Relaxed surfaces of PtK2C2 (P-3m1)

Miller indices refer to the conventional cell with roughly a = 5.1 Å, c = 5.2 Å. A slab's termination, or an adsorbate's site, needn't be the most stable one. Unless it was free, the lattice is the bulk crystal's, which may come from another functional.

A (10-10) slab (4 C, 4 K and 2 Pt atoms), relaxed in r2SCAN:
10
Lattice="5.1309 0 0 0 5.2018 0 0 0 22.9658" pbc="T T F"
K 0 3.62 7.946
Pt 2.565 0.136 9.215
C 2.565 2.104 9.219
C 2.565 3.368 9.24
K 0 1.389 10.805
K 2.565 3.813 12.16
C 0 1.834 13.726
C 0 3.098 13.747
Pt 0 5.066 13.751
K 2.565 1.582 15.019

A (10-10) slab with H added as an adsorbate (8 C, 1 H, 8 K and 4 Pt atoms), relaxed in r2SCAN with the first 10 atoms held:
21
Lattice="5.1309 5.2018 0 -5.1309 5.2018 0 0 0 22.9658" pbc="T T F"
K 0 3.62 6.696
K 0 8.822 6.696
C -2.565 3.368 7.99
C 2.565 3.368 7.99
Pt -2.565 5.338 7.965
Pt 2.565 5.338 7.965
C -2.565 7.306 7.969
C 2.565 7.306 7.969
K 0 1.389 9.555
K 0 6.591 9.555
K -2.564 3.749 10.909
K 2.562 3.753 10.91
C 0 1.692 12.492
C -0.001 2.962 12.532
C 0 6.906 12.508
C 0.001 8.175 12.488
Pt 0 10.138 12.475
Pt 0.002 4.932 12.716
K -2.571 6.74 13.876
K 2.572 6.744 13.876
H 0.026 4.977 14.336

A (10-10) slab with H added as an adsorbate (8 C, 1 H, 8 K and 4 Pt atoms, net moment 1 μB), relaxed in r2SCAN with the first 10 atoms held:
21
Lattice="5.1309 5.2018 0 -5.1309 5.2018 0 0 0 22.9658" pbc="T T F"
K 0 3.62 6.696
K 0 8.822 6.696
C -2.565 3.368 7.99
C 2.565 3.368 7.99
Pt -2.565 5.338 7.965
Pt 2.565 5.338 7.965
C -2.565 7.306 7.969
C 2.565 7.306 7.969
K 0 1.389 9.555
K 0 6.591 9.555
K -2.567 3.749 10.908
K 2.566 3.759 10.911
C 0.002 1.714 12.492
C 0.002 2.976 12.536
C 0.004 6.93 12.493
C 0.004 8.192 12.475
Pt 0.003 10.157 12.475
Pt 0.008 4.952 12.655
K -2.56 6.745 13.861
K 2.565 6.736 13.867
H 0.099 5.003 14.291

A (10-10) slab with H added as an adsorbate (8 C, 1 H, 8 K and 4 Pt atoms, net moment 0.1 μB), relaxed in r2SCAN with the first 10 atoms held:
21
Lattice="5.1309 5.2018 0 -5.1309 5.2018 0 0 0 22.9658" pbc="T T F"
K 0 3.62 6.696
K 0 8.822 6.696
C -2.565 3.368 7.99
C 2.565 3.368 7.99
Pt -2.565 5.338 7.965
Pt 2.565 5.338 7.965
C -2.565 7.306 7.969
C 2.565 7.306 7.969
K 0 1.389 9.555
K 0 6.591 9.555
K -2.578 3.769 10.897
K 2.575 3.772 10.896
C -0.004 3.003 12.525
C 0 6.952 12.531
C -0.002 8.23 12.501
Pt -0.002 10.187 12.522
C -0.002 1.711 12.551
Pt 0.002 5.021 12.623
H 0.048 3.644 13.647
K -2.548 6.731 13.917
K 2.548 6.745 13.92
